Relaxed point defects in H2Si5C5 (Cmc21)

Each is one defect in a periodic cell, named by the atoms that it adds and removes. Nearby atoms may have rearranged, and its site needn't be the most stable one. Unless it was free, the lattice is the bulk crystal's, which may come from another functional.

C in place of one H atom (C61H23Si60, charge -2, atomic moments summing to 0.5 μB), loosely relaxed in r2SCAN+rVV10:
144
Lattice="0 0 8.7278 -9.2504 0 0 -4.6252 -17.8067 0" pbc="T T T"
Si -10.787 -14.285 0.002
Si -7.723 -14.286 0.002
Si -4.63 -14.29 0.009
Si -7.675 -2.013 0.005
Si -1.568 -2.012 0.005
Si -4.621 -1.15 0.487
C -9.247 -2.034 1.03
C -9.238 -17.291 1.116
C -12.334 -14.289 1.085
C -9.255 -14.276 1.083
C -6.176 -14.291 1.085
C -9.253 -11.206 1.089
C -6.169 -11.212 1.086
C -3.086 -11.211 1.086
C -9.25 -8.14 1.083
C -6.166 -8.143 1.084
C -3.083 -8.143 1.084
C -9.248 -5.068 1.084
C -6.161 -5.071 1.084
C -3.084 -5.071 1.085
C -6.209 -1.963 1.145
C -3.034 -1.963 1.146
H -12.376 -17.038 1.36
H -6.128 -17.041 1.361
H -9.247 -1.122 1.65
H -6.527 -1.187 1.866
H -2.717 -1.188 1.867
Si -9.254 -15.875 2.132
Si -12.322 -15.813 2.204
Si -6.189 -15.815 2.204
Si -12.333 -12.753 2.177
Si -9.254 -12.757 2.175
Si -6.174 -12.754 2.177
Si -9.251 -9.672 2.178
Si -6.169 -9.674 2.175
Si -3.083 -9.674 2.175
Si -9.249 -6.598 2.173
Si -6.164 -6.594 2.171
Si -3.083 -6.594 2.17
Si -9.247 -3.522 2.176
Si -6.152 -3.52 2.164
Si -3.092 -3.521 2.164
C -4.63 -15.767 3.246
C -10.786 -15.76 3.254
C -7.724 -15.762 3.257
C -10.796 -12.739 3.269
C -7.712 -12.74 3.269
C -4.628 -12.743 3.264
C -10.793 -9.672 3.268
C -7.709 -9.672 3.268
C -4.626 -9.674 3.264
C -10.788 -6.607 3.261
C -7.709 -6.606 3.261
C -4.623 -6.609 3.262
C -7.705 -3.53 3.261
C -4.622 -3.541 3.261
C -1.539 -3.531 3.261
H -4.621 -0.799 3.51
H -7.734 -0.775 3.559
H -1.51 -0.776 3.559
H -10.777 -16.677 3.865
H -7.736 -16.679 3.867
H -4.631 -16.679 3.864
Si -10.795 -14.277 4.369
Si -7.714 -14.278 4.369
Si -4.628 -14.277 4.369
Si -10.794 -11.21 4.358
Si -7.712 -11.21 4.358
Si -4.627 -11.211 4.355
Si -10.791 -8.133 4.358
Si -7.708 -8.133 4.359
Si -4.625 -8.135 4.356
Si -7.704 -5.063 4.358
Si -4.623 -5.067 4.362
Si -1.541 -5.063 4.358
Si -7.703 -2.021 4.386
Si -4.622 -2.02 4.371
Si -1.541 -2.021 4.386
C -9.255 -14.259 5.448
C -6.168 -11.209 5.447
C -3.087 -11.209 5.448
C -6.166 -8.142 5.447
C -3.083 -8.142 5.446
C -9.248 -5.069 5.45
C -6.174 -5.076 5.435
C -3.071 -5.075 5.435
C -9.247 -2.044 5.432
C -6.161 -2.041 5.422
C -3.084 -2.041 5.422
C -12.342 -14.269 5.455
C -6.167 -14.269 5.453
C -9.252 -11.204 5.45
C -9.25 -8.137 5.45
H -12.353 -17.022 5.688
H -9.257 -17.007 5.677
H -6.159 -17.021 5.688
H -9.248 -1.132 6.049
H -3.101 -1.136 6.049
H -6.143 -1.137 6.05
Si -12.337 -15.801 6.549
Si -9.255 -15.788 6.541
Si -6.174 -15.8 6.549
Si -12.338 -12.744 6.548
Si -9.254 -12.741 6.547
Si -6.17 -12.744 6.548
Si -9.251 -9.67 6.542
Si -6.168 -9.674 6.54
Si -3.085 -9.673 6.54
Si -9.249 -6.595 6.543
Si -6.159 -6.594 6.54
Si -3.088 -6.594 6.539
Si -9.248 -3.535 6.562
Si -6.113 -3.537 6.581
Si -3.133 -3.536 6.581
C -10.797 -15.765 7.58
C -7.713 -15.763 7.578
C -4.63 -15.781 7.599
C -10.797 -12.736 7.635
C -7.711 -12.735 7.635
C -4.629 -12.748 7.639
C -10.794 -9.671 7.631
C -7.708 -9.671 7.631
C -4.626 -9.684 7.63
C -10.792 -6.601 7.631
C -7.705 -6.601 7.631
C -4.622 -6.627 7.635
C -4.623 -3.604 7.598
C -7.697 -3.533 7.627
C -1.548 -3.533 7.628
H -4.621 -0.939 7.743
H -7.69 -0.787 7.873
H -1.553 -0.787 7.873
H -4.631 -16.695 8.213
H -10.74 -16.646 8.25
H -7.773 -16.642 8.253
Si -10.793 -11.208 8.725
Si -7.713 -11.208 8.725
Si -4.628 -11.214 8.724
Si -10.793 -8.131 8.722
Si -7.707 -8.132 8.722
Si -4.624 -8.14 8.718
Si -7.698 -5.056 8.726
Si -1.548 -5.056 8.726
Si -4.623 -5.025 8.693

H in place of one Si atom (C60H25Si59, charge +1), loosely relaxed in r2SCAN+rVV10:
144
Lattice="0 0 8.7278 -9.2504 0 0 -4.6252 -17.8067 0" pbc="T T T"
Si -7.709 -5.066 -0.001
Si -1.543 -5.066 -0.001
Si -7.71 -2.009 0.012
Si -4.627 -2.009 0.013
Si -1.542 -2.009 0.011
C -9.238 -14.022 0.895
C -12.33 -14.304 1.082
C -6.15 -14.295 1.077
C -9.249 -11.198 1.062
C -6.163 -11.222 1.084
C -3.079 -11.225 1.082
C -9.25 -8.145 1.079
C -6.166 -8.145 1.084
C -3.084 -8.146 1.084
C -9.252 -5.071 1.086
C -6.168 -5.069 1.088
C -3.085 -5.069 1.087
C -9.252 -2.031 1.06
C -6.169 -2.026 1.061
C -3.084 -2.026 1.061
H -12.348 -17.054 1.298
H -6.146 -17.053 1.303
H -9.255 -1.124 1.686
H -6.173 -1.121 1.689
H -3.081 -1.119 1.688
Si -12.35 -15.845 2.17
Si -6.147 -15.834 2.162
Si -12.329 -12.761 2.173
Si -6.157 -12.756 2.174
Si -9.241 -12.725 2.216
Si -9.249 -9.665 2.189
Si -6.164 -9.677 2.174
Si -3.082 -9.679 2.173
Si -9.251 -6.602 2.182
Si -6.166 -6.604 2.178
Si -3.084 -6.603 2.178
Si -9.252 -3.534 2.187
Si -6.168 -3.532 2.186
Si -3.085 -3.531 2.186
H -8.467 -15.507 2.421
H -10.003 -16.222 2.88
C -4.631 -15.805 3.224
C -7.692 -15.747 3.174
C -10.791 -12.774 3.27
C -7.698 -12.753 3.27
C -4.62 -12.765 3.266
C -10.793 -9.685 3.266
C -7.706 -9.681 3.266
C -4.625 -9.685 3.266
C -10.793 -6.607 3.267
C -7.709 -6.607 3.268
C -4.626 -6.606 3.267
C -7.711 -3.532 3.268
C -4.627 -3.529 3.268
C -1.544 -3.53 3.268
C -10.926 -15.894 3.354
H -7.721 -0.785 3.522
H -4.626 -0.775 3.524
H -1.543 -0.778 3.525
H -7.968 -16.703 3.634
H -4.628 -16.722 3.836
H -11.192 -16.697 4.057
Si -10.79 -14.323 4.364
Si -7.706 -14.298 4.358
Si -4.622 -14.309 4.354
Si -10.791 -11.22 4.357
Si -7.702 -11.213 4.359
Si -4.619 -11.222 4.351
Si -10.794 -8.141 4.36
Si -7.706 -8.139 4.36
Si -4.624 -8.14 4.357
Si -7.709 -5.067 4.364
Si -4.626 -5.065 4.362
Si -1.543 -5.066 4.363
Si -7.712 -2.012 4.375
Si -4.627 -2.007 4.373
Si -1.544 -2.009 4.375
C -12.336 -14.307 5.448
C -9.245 -14.308 5.442
C -6.164 -14.306 5.441
C -9.249 -11.218 5.442
C -6.167 -11.222 5.449
C -3.081 -11.222 5.443
C -9.25 -8.144 5.446
C -6.166 -8.144 5.448
C -3.084 -8.145 5.446
C -9.253 -2.031 5.424
C -6.169 -2.028 5.423
C -3.086 -2.03 5.423
C -9.252 -5.069 5.451
C -6.168 -5.069 5.452
C -3.085 -5.069 5.451
H -12.35 -17.071 5.726
H -9.234 -17.06 5.696
H -6.175 -17.057 5.687
H -9.252 -1.122 6.047
H -6.17 -1.12 6.046
H -3.085 -1.121 6.045
Si -9.243 -15.833 6.543
Si -6.162 -15.834 6.542
Si -12.345 -12.764 6.526
Si -9.247 -12.761 6.522
Si -6.148 -12.767 6.526
Si -9.247 -9.678 6.538
Si -6.161 -9.677 6.539
Si -3.085 -9.677 6.535
Si -9.249 -6.604 6.542
Si -6.166 -6.603 6.542
Si -3.085 -6.603 6.541
Si -6.168 -3.53 6.549
Si -3.085 -3.531 6.549
Si -12.341 -15.833 6.554
Si -9.252 -3.532 6.55
C -10.785 -15.811 7.598
C -7.706 -15.808 7.601
C -4.628 -15.803 7.601
C -4.622 -12.759 7.626
C -10.789 -12.736 7.606
C -7.71 -12.738 7.614
C -10.792 -9.676 7.622
C -7.706 -9.677 7.626
C -4.623 -9.683 7.628
C -10.794 -6.604 7.629
C -7.71 -6.605 7.631
C -4.626 -6.605 7.631
C -7.71 -3.529 7.633
C -4.627 -3.527 7.633
C -1.544 -3.529 7.633
H -7.709 -0.776 7.891
H -4.626 -0.771 7.898
H -1.542 -0.777 7.89
H -10.791 -16.718 8.225
H -7.695 -16.715 8.227
H -4.633 -16.712 8.222
Si -10.823 -14.306 8.703
Si -7.655 -14.304 8.702
Si -4.619 -14.297 8.716
Si -10.797 -11.209 8.713
Si -7.695 -11.21 8.719
Si -4.622 -11.217 8.717
Si -10.794 -8.138 8.721
Si -7.705 -8.137 8.722
Si -4.625 -8.139 8.721
Si -4.626 -5.066 8.727

H in place of one Si atom (C60H25Si59, charge -1), loosely relaxed in r2SCAN+rVV10:
144
Lattice="0 0 8.7278 -9.2504 0 0 -4.6252 -17.8067 0" pbc="T T T"
Si -10.749 -14.293 0.029
Si -7.761 -14.294 0.031
Si -4.63 -14.284 0.009
Si -7.711 -2.005 -0.001
Si -4.627 -2.006 -0.001
C -9.258 -14.236 1.033
C -9.253 -2.027 1.05
C -3.085 -2.025 1.05
C -12.334 -14.296 1.08
C -6.173 -14.297 1.084
C -9.254 -11.203 1.087
C -6.172 -11.22 1.082
C -3.084 -11.219 1.081
C -9.254 -8.135 1.079
C -6.171 -8.142 1.08
C -3.086 -8.142 1.078
C -9.253 -5.064 1.079
C -6.17 -5.066 1.08
C -3.086 -5.066 1.079
C -6.169 -2.025 1.05
H -12.363 -17.044 1.329
H -6.126 -17.047 1.332
H -9.254 -1.109 1.658
H -6.174 -1.111 1.665
H -3.08 -1.111 1.665
Si -9.255 -12.814 2.141
Si -12.349 -15.813 2.185
Si -6.152 -15.817 2.191
Si -12.331 -12.768 2.176
Si -6.177 -12.768 2.178
Si -9.254 -9.688 2.168
Si -6.172 -9.689 2.171
Si -3.085 -9.689 2.171
Si -9.253 -6.607 2.169
Si -6.17 -6.609 2.171
Si -3.086 -6.609 2.169
Si -9.252 -3.53 2.175
Si -6.17 -3.531 2.176
Si -3.086 -3.531 2.175
H -8.46 -15.724 2.564
H -10.016 -15.964 2.714
C -4.625 -15.788 3.236
C -10.905 -15.865 3.332
C -7.636 -15.822 3.279
C -10.794 -12.767 3.263
C -7.714 -12.763 3.265
C -4.628 -12.752 3.264
C -10.795 -9.68 3.261
C -7.712 -9.678 3.262
C -4.628 -9.675 3.258
C -10.795 -6.603 3.26
C -7.712 -6.603 3.261
C -4.628 -6.602 3.26
C -7.711 -3.529 3.259
C -4.628 -3.527 3.259
C -1.544 -3.528 3.259
H -7.719 -0.786 3.508
H -4.626 -0.775 3.512
H -1.542 -0.781 3.512
H -7.741 -16.748 3.854
H -4.618 -16.691 3.867
H -10.984 -16.742 3.987
Si -10.794 -11.235 4.347
Si -7.714 -11.233 4.348
Si -10.796 -14.307 4.361
Si -7.705 -14.302 4.363
Si -4.628 -14.29 4.364
Si -4.629 -11.221 4.351
Si -10.795 -8.15 4.351
Si -7.711 -8.15 4.353
Si -4.629 -8.147 4.352
Si -7.711 -5.07 4.353
Si -4.628 -5.068 4.353
Si -1.545 -5.07 4.353
Si -7.712 -2.007 4.364
Si -4.628 -2.002 4.362
Si -1.544 -2.006 4.365
C -9.252 -14.303 5.442
C -9.254 -11.219 5.44
C -6.167 -11.212 5.438
C -3.089 -11.213 5.438
C -9.254 -8.142 5.442
C -6.17 -8.14 5.444
C -3.087 -8.141 5.442
C -9.253 -5.067 5.443
C -6.169 -5.066 5.444
C -3.087 -5.066 5.443
C -9.253 -2.03 5.415
C -6.169 -2.027 5.413
C -3.086 -2.027 5.414
C -12.341 -14.289 5.451
C -6.164 -14.288 5.453
H -9.252 -17.055 5.716
H -12.369 -17.042 5.727
H -6.151 -17.04 5.718
H -9.251 -1.115 6.029
H -6.171 -1.111 6.026
H -3.088 -1.112 6.027
Si -12.337 -12.754 6.54
Si -9.252 -12.764 6.543
Si -6.171 -12.752 6.543
Si -9.253 -9.691 6.533
Si -6.172 -9.688 6.536
Si -3.086 -9.688 6.534
Si -9.253 -6.61 6.533
Si -6.17 -6.609 6.534
Si -3.087 -6.609 6.533
Si -9.253 -3.533 6.539
Si -6.17 -3.53 6.538
Si -3.086 -3.531 6.538
Si -12.339 -15.801 6.565
Si -9.253 -15.817 6.559
Si -6.172 -15.802 6.563
C -10.796 -15.793 7.602
C -7.712 -15.793 7.604
C -4.63 -15.784 7.609
C -7.7 -12.751 7.616
C -10.807 -12.75 7.612
C -4.628 -12.749 7.63
C -10.795 -9.677 7.623
C -7.713 -9.677 7.625
C -4.628 -9.678 7.626
C -10.795 -6.603 7.623
C -7.712 -6.602 7.624
C -4.628 -6.603 7.625
C -7.711 -3.527 7.623
C -4.628 -3.527 7.624
C -1.545 -3.529 7.622
H -7.71 -0.779 7.875
H -4.628 -0.777 7.879
H -1.544 -0.78 7.874
H -10.798 -16.693 8.236
H -7.711 -16.695 8.237
H -4.628 -16.69 8.235
Si -10.788 -11.231 8.717
Si -7.719 -11.23 8.719
Si -4.628 -11.224 8.723
Si -10.794 -8.148 8.716
Si -7.713 -8.148 8.717
Si -4.629 -8.148 8.717
Si -7.711 -5.069 8.717
Si -4.628 -5.069 8.717
Si -1.544 -5.07 8.717
Si -1.543 -2.006 8.726

H in place of one Si atom (C60H25Si59, charge -3), loosely relaxed in r2SCAN+rVV10:
144
Lattice="0 0 8.7278 -9.2504 0 0 -4.6252 -17.8067 0" pbc="T T T"
Si -10.745 -14.27 0.023
Si -7.754 -14.29 0.041
Si -4.634 -14.277 0.023
Si -7.71 -11.226 -0.001
Si -4.619 -11.218 0.005
Si -7.697 -5.056 0.002
Si -1.543 -5.055 0.003
Si -7.692 -2.009 0.006
Si -1.55 -2.007 0.007
Si -4.623 -1.292 0.403
H -9.255 -17.75 1.028
C -9.261 -14.192 1.005
C -9.245 -2.029 1.044
C -12.325 -14.274 1.077
C -6.171 -14.293 1.094
C -9.243 -11.187 1.099
C -6.163 -11.21 1.091
C -3.073 -11.205 1.093
C -9.244 -8.125 1.089
C -6.163 -8.135 1.09
C -3.076 -8.133 1.091
C -9.245 -5.058 1.091
C -6.161 -5.06 1.091
C -3.079 -5.058 1.092
C -6.222 -1.961 1.138
C -3.023 -1.957 1.137
H -12.346 -17.021 1.314
H -6.138 -17.041 1.349
H -9.25 -1.108 1.648
H -2.748 -1.155 1.845
H -6.495 -1.164 1.851
Si -12.323 -15.797 2.182
Si -6.234 -15.83 2.242
Si -12.32 -12.761 2.183
Si -9.236 -12.817 2.15
Si -6.177 -12.774 2.186
Si -9.243 -9.678 2.177
Si -6.164 -9.683 2.179
Si -3.075 -9.679 2.181
Si -9.244 -6.595 2.18
Si -6.159 -6.595 2.176
Si -3.08 -6.593 2.177
Si -9.246 -3.519 2.185
Si -6.156 -3.517 2.172
Si -3.084 -3.513 2.172
H -9.917 -15.845 2.709
C -4.611 -15.769 3.211
C -10.848 -15.832 3.295
C -7.632 -15.821 3.334
C -10.782 -12.754 3.27
C -7.702 -12.757 3.278
C -4.62 -12.738 3.265
C -10.785 -9.667 3.272
C -7.703 -9.668 3.272
C -4.62 -9.664 3.267
C -10.785 -6.597 3.27
C -7.703 -6.597 3.27
C -4.62 -6.599 3.271
C -7.703 -3.523 3.269
C -4.621 -3.527 3.264
C -1.538 -3.522 3.27
H -4.631 -0.791 3.51
H -8.144 -16.739 3.603
H -7.737 -0.778 3.557
H -1.505 -0.77 3.558
H -4.623 -16.668 3.848
H -10.875 -16.728 3.928
Si -7.717 -14.365 4.337
Si -10.779 -14.304 4.364
Si -4.631 -14.288 4.361
Si -10.783 -11.228 4.354
Si -7.701 -11.235 4.352
Si -4.622 -11.215 4.353
Si -10.786 -8.139 4.362
Si -7.703 -8.14 4.361
Si -4.619 -8.137 4.362
Si -7.698 -5.06 4.366
Si -4.619 -5.059 4.366
Si -1.541 -5.058 4.366
Si -7.704 -2.012 4.393
Si -4.62 -2.002 4.373
Si -1.539 -2.004 4.389
C -12.335 -14.274 5.448
C -9.243 -11.205 5.447
C -6.156 -11.194 5.446
C -3.083 -11.198 5.44
C -6.165 -5.059 5.449
C -9.247 -2.04 5.439
C -6.159 -2.032 5.428
C -3.083 -2.029 5.428
C -9.249 -14.283 5.455
C -6.157 -14.251 5.459
C -9.244 -8.132 5.454
C -6.161 -8.13 5.453
C -3.077 -8.132 5.454
C -9.245 -5.064 5.453
C -3.075 -5.059 5.45
H -12.363 -17.026 5.729
H -9.277 -17.038 5.718
H -6.119 -17.019 5.71
H -6.145 -1.116 6.039
H -3.098 -1.109 6.032
H -9.247 -1.125 6.051
Si -6.169 -15.779 6.543
Si -9.242 -12.758 6.549
Si -12.333 -12.743 6.543
Si -6.159 -12.742 6.548
Si -9.243 -9.682 6.542
Si -6.16 -9.678 6.543
Si -3.078 -9.679 6.544
Si -9.245 -6.598 6.546
Si -6.154 -6.592 6.545
Si -3.084 -6.592 6.546
Si -12.335 -15.784 6.568
Si -9.248 -15.799 6.557
Si -9.246 -3.534 6.562
Si -6.113 -3.52 6.592
Si -3.127 -3.517 6.591
C -10.793 -15.77 7.601
C -7.704 -15.777 7.595
C -4.628 -15.763 7.609
C -10.807 -12.723 7.608
C -7.688 -12.734 7.62
C -4.618 -12.732 7.641
C -10.785 -9.665 7.634
C -7.703 -9.667 7.634
C -4.619 -9.671 7.639
C -10.787 -6.593 7.636
C -7.702 -6.595 7.635
C -4.619 -6.606 7.643
C -7.7 -3.528 7.634
C -4.621 -3.541 7.644
C -1.542 -3.527 7.635
H -4.626 -0.87 7.706
H -7.708 -0.788 7.874
H -1.53 -0.79 7.87
H -7.71 -16.669 8.24
H -4.635 -16.669 8.234
H -10.776 -16.659 8.251
Si -10.778 -11.222 8.726
Si -10.786 -8.135 8.726
Si -7.703 -8.137 8.725
Si -4.619 -8.136 8.725
Si -4.619 -5.016 8.705

H in place of one Si atom (C60H25Si59, charge -2, atomic moments summing to 0.5 μB), loosely relaxed in r2SCAN+rVV10:
144
Lattice="0 0 8.7278 -9.2504 0 0 -4.6252 -17.8067 0" pbc="T T T"
Si -10.735 -14.294 0.045
Si -7.739 -14.282 0.035
Si -4.616 -14.275 0.011
Si -10.777 -11.222 0.001
Si -7.71 -11.219 -0.001
Si -4.618 -11.215 0.001
Si -7.697 -5.056 0.002
Si -1.542 -5.057 0.003
Si -7.693 -2.01 0.007
Si -1.547 -2.011 0.006
Si -4.619 -1.321 0.389
H -9.247 -17.761 1.012
C -9.228 -14.217 1.05
C -9.245 -2.029 1.046
C -12.322 -14.288 1.086
C -6.157 -14.274 1.076
C -9.243 -11.192 1.1
C -6.162 -11.207 1.089
C -3.074 -11.212 1.091
C -9.243 -8.126 1.089
C -6.161 -8.134 1.089
C -3.075 -8.136 1.091
C -9.244 -5.06 1.09
C -6.16 -5.061 1.091
C -3.078 -5.062 1.092
C -6.22 -1.961 1.137
C -3.019 -1.962 1.136
H -12.366 -17.033 1.326
H -6.163 -17.036 1.322
H -9.248 -1.114 1.66
H -2.752 -1.163 1.849
H -6.487 -1.163 1.852
Si -12.341 -15.811 2.189
Si -6.188 -15.806 2.17
Si -12.317 -12.759 2.183
Si -9.237 -12.795 2.16
Si -6.166 -12.753 2.182
Si -9.243 -9.67 2.178
Si -6.162 -9.673 2.179
Si -3.073 -9.676 2.18
Si -9.244 -6.593 2.181
Si -6.159 -6.591 2.178
Si -3.078 -6.592 2.179
Si -9.245 -3.521 2.186
Si -6.155 -3.517 2.172
Si -3.083 -3.518 2.173
H -9.975 -15.888 2.694
C -4.638 -15.778 3.228
C -10.874 -15.844 3.318
C -7.626 -15.759 3.282
C -10.782 -12.755 3.274
C -7.701 -12.735 3.274
C -4.617 -12.743 3.267
C -10.784 -9.671 3.273
C -7.702 -9.665 3.272
C -4.617 -9.668 3.266
C -10.784 -6.598 3.272
C -7.703 -6.597 3.271
C -4.619 -6.599 3.271
C -7.702 -3.522 3.269
C -4.62 -3.527 3.264
C -1.537 -3.522 3.27
H -8.19 -16.665 3.497
H -4.623 -0.787 3.512
H -7.739 -0.777 3.556
H -1.513 -0.77 3.559
H -10.912 -16.741 3.948
H -4.644 -16.685 3.854
Si -10.791 -14.3 4.366
Si -7.727 -14.284 4.36
Si -4.628 -14.284 4.364
Si -10.783 -11.221 4.358
Si -7.701 -11.212 4.359
Si -4.616 -11.21 4.357
Si -10.786 -8.135 4.364
Si -7.7 -8.133 4.363
Si -4.618 -8.134 4.362
Si -7.697 -5.057 4.368
Si -4.619 -5.058 4.368
Si -1.54 -5.057 4.369
Si -7.703 -2.013 4.392
Si -4.62 -2.006 4.374
Si -1.54 -2.011 4.392
C -6.154 -11.199 5.445
C -3.078 -11.206 5.447
C -9.247 -2.037 5.437
C -6.159 -2.028 5.428
C -3.084 -2.029 5.429
C -12.338 -14.284 5.456
C -9.256 -14.282 5.456
C -6.164 -14.273 5.45
C -9.243 -11.208 5.451
C -9.243 -8.136 5.455
C -6.159 -8.134 5.454
C -3.077 -8.136 5.455
C -9.244 -5.064 5.454
C -6.164 -5.059 5.451
C -3.074 -5.06 5.452
H -12.355 -17.036 5.732
H -9.24 -17.023 5.704
H -6.147 -17.017 5.698
H -6.143 -1.114 6.042
H -3.097 -1.112 6.039
H -9.247 -1.124 6.053
Si -12.327 -12.747 6.547
Si -6.162 -12.74 6.542
Si -9.244 -9.677 6.546
Si -6.158 -9.674 6.545
Si -3.076 -9.676 6.546
Si -9.244 -6.597 6.546
Si -6.153 -6.59 6.546
Si -3.084 -6.591 6.547
Si -12.33 -15.799 6.572
Si -9.245 -15.801 6.566
Si -6.168 -15.792 6.557
Si -9.245 -12.75 6.555
Si -9.246 -3.533 6.562
Si -6.112 -3.518 6.592
Si -3.127 -3.518 6.593
C -10.787 -15.782 7.612
C -7.701 -15.775 7.607
C -4.625 -15.775 7.611
C -10.797 -12.746 7.629
C -7.689 -12.738 7.621
C -4.618 -12.741 7.633
C -10.785 -9.672 7.637
C -7.7 -9.67 7.635
C -4.618 -9.674 7.638
C -10.786 -6.597 7.636
C -7.701 -6.596 7.635
C -4.618 -6.606 7.643
C -7.699 -3.527 7.634
C -4.621 -3.537 7.648
C -1.542 -3.529 7.634
H -4.619 -0.867 7.698
H -7.707 -0.784 7.878
H -1.531 -0.785 7.876
H -10.765 -16.682 8.246
H -7.72 -16.674 8.243
H -4.634 -16.684 8.232
Si -10.785 -8.135 8.727
Si -7.702 -8.134 8.726
Si -4.617 -8.133 8.726
Si -4.619 -5.014 8.708

H in place of one C atom (C59H25Si60, charge +1), loosely relaxed in r2SCAN+rVV10:
144
Lattice="0 0 8.7278 -9.2504 0 0 -4.6252 -17.8067 0" pbc="T T T"
Si -10.782 -14.299 0.011
Si -4.639 -14.315 0.015
Si -10.776 -11.202 0.013
Si -7.694 -11.213 0.009
Si -4.619 -11.212 0.013
Si -10.781 -8.132 0.011
Si -7.699 -8.135 0.012
Si -4.616 -8.135 0.011
Si -7.7 -5.061 0.012
Si -4.616 -5.063 0.011
Si -1.532 -5.062 0.012
Si -7.702 -2.005 0.023
Si -4.618 -2.007 0.022
Si -1.537 -2.007 0.021
H -6.909 -16.999 1.001
C -12.349 -14.298 1.118
C -9.251 -14.309 1.099
C -6.173 -14.347 1.104
C -9.235 -11.22 1.099
C -6.156 -11.238 1.104
C -3.072 -11.211 1.096
C -9.24 -8.141 1.101
C -6.157 -8.147 1.101
C -3.073 -8.14 1.099
C -9.241 -5.063 1.1
C -6.158 -5.066 1.1
C -3.075 -5.065 1.099
C -9.246 -2.018 1.07
C -6.161 -2.023 1.071
C -3.078 -2.029 1.07
H -9.346 -17.059 1.393
H -12.637 -17.043 1.698
H -9.253 -1.115 1.702
H -6.159 -1.119 1.702
H -3.084 -1.127 1.7
Si -6.434 -15.998 1.981
Si -9.289 -15.82 2.217
Si -6.17 -12.779 2.189
Si -12.313 -12.721 2.191
Si -9.238 -12.75 2.187
Si -9.238 -9.671 2.193
Si -6.159 -9.68 2.192
Si -3.071 -9.665 2.192
Si -9.24 -6.597 2.193
Si -6.158 -6.6 2.192
Si -3.073 -6.597 2.191
Si -9.243 -3.526 2.197
Si -6.159 -3.529 2.197
Si -3.076 -3.531 2.197
Si -12.28 -15.728 2.266
H -5.256 -16.674 2.504
C -10.802 -15.767 3.313
C -7.753 -15.818 3.272
C -7.698 -12.764 3.279
C -10.781 -12.743 3.28
C -4.61 -12.74 3.27
C -10.782 -9.675 3.282
C -7.698 -9.682 3.284
C -4.614 -9.673 3.279
C -10.782 -6.599 3.281
C -7.698 -6.602 3.282
C -4.615 -6.6 3.281
C -7.701 -3.521 3.279
C -4.618 -3.523 3.279
C -1.534 -3.523 3.279
H -4.178 -15.389 3.424
H -7.706 -0.761 3.544
H -4.623 -0.77 3.537
H -1.537 -0.769 3.542
H -10.806 -16.692 3.908
H -7.753 -16.733 3.884
Si -7.697 -14.296 4.358
Si -10.762 -14.243 4.401
Si -10.78 -11.197 4.377
Si -7.701 -11.213 4.372
Si -4.615 -11.183 4.38
Si -10.781 -8.13 4.375
Si -7.698 -8.135 4.375
Si -4.615 -8.129 4.375
Si -7.7 -5.061 4.376
Si -4.617 -5.061 4.376
Si -1.532 -5.06 4.376
Si -7.703 -2.002 4.386
Si -4.619 -2.005 4.386
Si -1.534 -2.004 4.385
Si -4.56 -14.135 4.46
C -6.131 -14.324 5.422
C -9.244 -2.024 5.435
C -6.161 -2.022 5.434
C -3.077 -2.022 5.434
C -12.3 -14.268 5.49
C -9.23 -14.276 5.458
C -9.241 -11.215 5.466
C -6.156 -11.222 5.463
C -3.074 -11.214 5.47
C -9.239 -8.14 5.464
C -6.156 -8.143 5.464
C -3.073 -8.139 5.464
C -9.241 -5.063 5.465
C -6.159 -5.064 5.464
C -3.075 -5.063 5.464
H -6.133 -17.063 5.677
H -12.352 -17.01 5.661
H -9.282 -17.033 5.682
H -9.245 -1.114 6.055
H -6.159 -1.116 6.061
H -3.077 -1.114 6.058
Si -9.257 -15.808 6.535
Si -6.153 -15.846 6.541
Si -12.332 -15.82 6.566
Si -12.316 -12.725 6.588
Si -9.237 -12.744 6.558
Si -6.149 -12.748 6.556
Si -9.239 -9.669 6.557
Si -6.158 -9.671 6.559
Si -3.073 -9.664 6.56
Si -9.24 -6.597 6.556
Si -6.158 -6.598 6.556
Si -3.074 -6.596 6.556
Si -9.242 -3.527 6.561
Si -6.159 -3.527 6.56
Si -3.076 -3.526 6.56
C -10.791 -15.797 7.61
C -7.713 -15.79 7.558
C -4.623 -15.811 7.615
C -7.695 -12.764 7.639
C -10.781 -9.677 7.647
C -7.697 -9.681 7.648
C -4.616 -9.682 7.647
C -10.782 -6.601 7.645
C -7.699 -6.602 7.646
C -4.616 -6.603 7.645
C -7.701 -3.521 7.644
C -4.619 -3.524 7.643
C -1.534 -3.524 7.643
C -10.779 -12.755 7.663
C -4.618 -12.768 7.659
H -7.697 -0.763 7.91
H -4.617 -0.768 7.907
H -1.538 -0.772 7.899
H -7.742 -16.717 8.146
H -10.769 -16.722 8.211
H -4.618 -16.736 8.217
Si -7.716 -14.304 8.714
